Relaxed surfaces of TaCu3Te4 (P-43m)

Miller indices refer to the conventional cell with roughly a = 5.9 Å. A slab's termination, or an adsorbate's site, needn't be the most stable one. Unless it was free, the lattice is the bulk crystal's, which may come from another functional.

A (310) slab (18 Cu, 6 Ta and 24 Te atoms), relaxed in r2SCAN+rVV10 with the first 20 atoms held:
48
Lattice="5.9004 0 0 0 18.6586 0 0 0 28.1009" pbc="T T F"
Te 4.37 1.796 12.15
Cu 0 6.531 12.185
Te 4.37 11.265 12.22
Cu 0 15.86 12.185
Te 1.53 17.761 13.048
Ta 0 3.732 13.118
Cu 2.95 3.732 13.118
Te 1.53 8.361 13.187
Te 4.37 14.857 14.015
Cu 0 0.933 14.05
Te 4.37 5.668 14.085
Cu 0 10.262 14.05
Te 1.53 12.163 14.913
Ta 0 16.793 14.983
Cu 2.95 16.793 14.983
Te 1.53 2.764 15.053
Cu 0 4.665 15.916
Te 4.37 9.259 15.881
Cu 0 13.994 15.916
Te 4.37 0.07 15.951
Te 1.539 15.923 7.543
Te 4.428 13.07 8.39
Cu 0.057 8.56 8.778
Te 1.583 10.423 9.328
Ta 0.046 14.979 9.397
Cu 2.989 14.95 9.442
Te 4.355 7.372 10.253
Cu 5.861 12.201 10.334
Te 4.423 16.92 10.355
Cu 0.113 2.835 10.633
Te 1.589 4.743 11.155
Cu 2.956 9.333 11.242
Ta 0.013 9.367 11.265
Te 1.555 13.958 11.38
Te 1.541 6.572 16.764
Ta 0.008 11.193 16.873
Cu 2.953 11.202 16.863
Te 1.598 15.762 16.94
Cu 0.086 17.632 17.473
Te 4.333 3.631 17.701
Cu 0.015 8.409 17.781
Te 4.417 13.102 17.858
Ta 0.002 5.632 18.711
Cu 2.961 5.608 18.711
Te 1.504 10.266 18.801
Cu 0.163 3.109 19.398
Te 4.411 7.516 19.693
Te 1.544 4.688 20.686
